Relaxed crystal structures

SrGeSe2 (Pmc21), relaxed in r2SCAN:
{"group": "Pmc2_1", "cell": {"a": 4.228, "b": 4.316, "c": 11.555}, "sites": [["Sr", "2a", 0, 0.2131, 0], ["Ge", "2b", 0.5, 0.3685, 0.2309], ["Se", "2a", 0, 0.2669, 0.7184], ["Se", "2b", 0.5, 0.2891, 0.4384]]}

SrGeSe2 (P21/c), relaxed in r2SCAN:
{"group": "P2_1/c", "cell": {"a": 6.095, "b": 12.145, "c": 6.178, "beta": 93.4}, "sites": [["Sr", "4e", 1.0584, 0.1217, 0.2611], ["Ge", "4e", 0.5246, 0.1371, 0.7677], ["Se", "4e", 0.5593, 0.1593, 0.3579], ["Se", "4e", 0.109, 0.1229, 0.7641]]}

GeSeS (P21/c), relaxed in r2SCAN:
{"group": "P2_1/c", "cell": {"a": 7.128, "b": 16.538, "c": 12.369, "beta": 90.49}, "sites": [["Ge", "4e", 0.3293, 0.1512, 0.2167], ["Ge", "4e", 0.1455, 0.16, 0.7758], ["Ge", "4e", 0.8285, 0.0107, 0.7097], ["Ge", "4e", 0.6483, 0.3029, 0.2733], ["S", "4e", 0.6351, 0.1788, 0.2036], ["Se", "4e", 0.2749, 0.0313, 0.117], ["Se", "4e", 0.2284, 0.1089, 0.3899], ["S", "4e", 0.1589, 0.251, 0.1418], ["Se", "4e", 0.4011, 0.3262, 0.3965], ["Se", "4e", 0.8975, 0.318, 0.3983], ["S", "4e", 0.6621, 0.3882, 0.1352], ["S", "4e", 0.135, 0.4622, 0.2002]]}
